Relaxed surfaces of Sb2Sr7Sn23O32 (P1)

Miller indices refer to the conventional cell with roughly a = 9.7 Å, b = 9.7 Å, c = 23.8 Å, alpha = 52.5°, beta = 127.3°, gamma = 92.5°. A slab's termination, or an adsorbate's site, needn't be the most stable one. Unless it was free, the lattice is the bulk crystal's, which may come from another functional.

A (110) slab (64 O, 4 Sb, 46 Sn and 14 Sr atoms), relaxed in r2SCAN with the first 44 atoms held:
128
Lattice="14.0549 0 0 -5.8717 12.8583 0 0 0 28.7789" pbc="T T F"
Sn 5.815 11.96 12.008
Sn 6.827 2.334 12.085
Sn -3.256 8.83 12.149
Sn -0.172 2.56 12.169
Sn 1.862 5.514 12.184
Sn 9.007 5.69 12.186
Sn 3.804 9.018 12.176
Sn -0.925 12.079 12.208
O 5.803 8.673 12.596
O 1.779 2.445 12.918
O 0.94 11.982 13.083
O 8.224 7.303 13.34
O 4.236 0.772 13.365
O 10.571 5.735 13.47
O -0.71 3.937 13.593
O 3.501 10.414 13.661
Sb 6.402 7.474 14.053
Sn 2.329 0.904 14.196
Sn -0.689 7.152 14.3
Sn 8.332 10.432 14.326
Sn 11.45 4.097 14.4
Sn 9.309 0.888 14.543
Sn 4.283 3.936 14.47
Sn 1.598 10.576 14.479
O 6.943 9.027 15.095
O 3.12 2.45 15.378
Sn -2.279 10.36 15.422
Sr 5.753 0.71 15.479
Sn 12.797 0.779 15.505
O -1.697 5.668 15.507
Sn 2.914 7.093 15.515
Sr 9.917 7.201 15.481
O 2.234 12.311 15.538
Sr 0.82 4.029 15.568
Sn 7.665 3.998 15.575
O 0.85 6.858 15.632
O -4.24 9.754 15.58
O 5.78 3.186 15.683
O 3.134 5.091 15.745
O -1.616 8.421 15.684
Sr 5.055 10.545 15.739
O 7.53 11.684 15.774
O 10.807 0.295 15.855
O 8.538 2.182 15.98
Sn 2.415 0.673 7.841
Sn 6.508 7.045 7.816
Sn 1.455 10.27 7.835
Sn 11.588 3.968 7.858
O 3.076 9.241 8.684
O -0.901 2.888 8.755
O 8.2 6.163 8.813
Sn 4.879 10.256 8.819
O -1.803 12.582 8.795
Sn 5.932 0.616 8.872
O 10.174 2.972 8.944
Sn 0.934 3.842 8.912
O 5.213 5.88 8.9
Sn 10.017 7.138 8.895
O -4.774 12.34 8.884
Sr 12.814 0.447 8.996
Sr 7.813 3.705 9.028
Sr 2.892 6.808 9.038
O 0.079 9.232 9.024
Sr -2.241 10.206 9.029
O 6.097 8.63 9.125
O 2.113 2.193 9.23
O -2.581 5.653 9.202
O 1.279 11.833 9.185
O 10.911 0.474 10.61
O 5.915 3.572 10.668
O 0.835 6.897 10.665
O -4.049 10.058 10.668
O 7.366 11.486 10.714
O 8.373 1.957 10.78
O 3.348 5.103 10.818
O -1.658 8.234 10.784
Sb 0.333 8.815 10.948
O 4.526 10.586 10.925
Sn -4.654 12.052 10.945
O 5.745 0.796 10.992
Sn 10.416 2.479 10.953
O 0.684 4.127 11
Sn 5.407 5.565 10.955
Sn -1.457 5.97 11.016
O 9.743 7.313 11.013
Sr 7.611 8.958 10.954
Sr 3.54 2.485 11.149
Sr 2.592 12.327 11.144
O 3.842 0.366 17.152
O 2.935 10.088 17.222
O 1.255 1.852 17.332
O -1.201 3.633 17.371
O 5.45 8.603 17.411
Sr 0.391 8.76 17.425
O 0.333 11.409 17.368
Sn 3.236 2.281 17.491
O 10.245 5.125 17.463
O -2.367 10.522 17.488
O 12.783 0.893 17.601
Sr 10.51 2.46 17.57
O 2.777 7.354 17.591
Sr -4.684 11.981 17.629
O 7.559 4.237 17.668
Sn -1.767 5.62 17.663
Sn 2.285 11.972 17.655
Sb 7.386 8.254 17.837
Sn 5.504 5.492 18.179
Sn 6.851 2.452 18.539
Sn 1.882 5.776 18.649
Sn -3.126 8.857 18.588
Sn -1.238 11.921 18.634
Sn -0.214 2.372 18.729
Sn 3.842 8.858 18.698
Sn 5.933 12.208 18.67
O 7.052 6.643 19.044
Sn 8.877 5.237 19.116
O 8.698 2.546 19.439
O -1.237 8.936 19.416
O -4.08 10.354 19.537
O 7.739 11.922 19.507
O 10.99 0.97 19.643
O 1.012 7.38 19.587
O 5.845 3.909 19.667
O 3.671 5.516 19.693
Sn 3.952 3.631 20.407
Sn 8.118 10.079 20.366
Sn 9.191 0.858 20.492
Sb -0.612 7.547 20.704
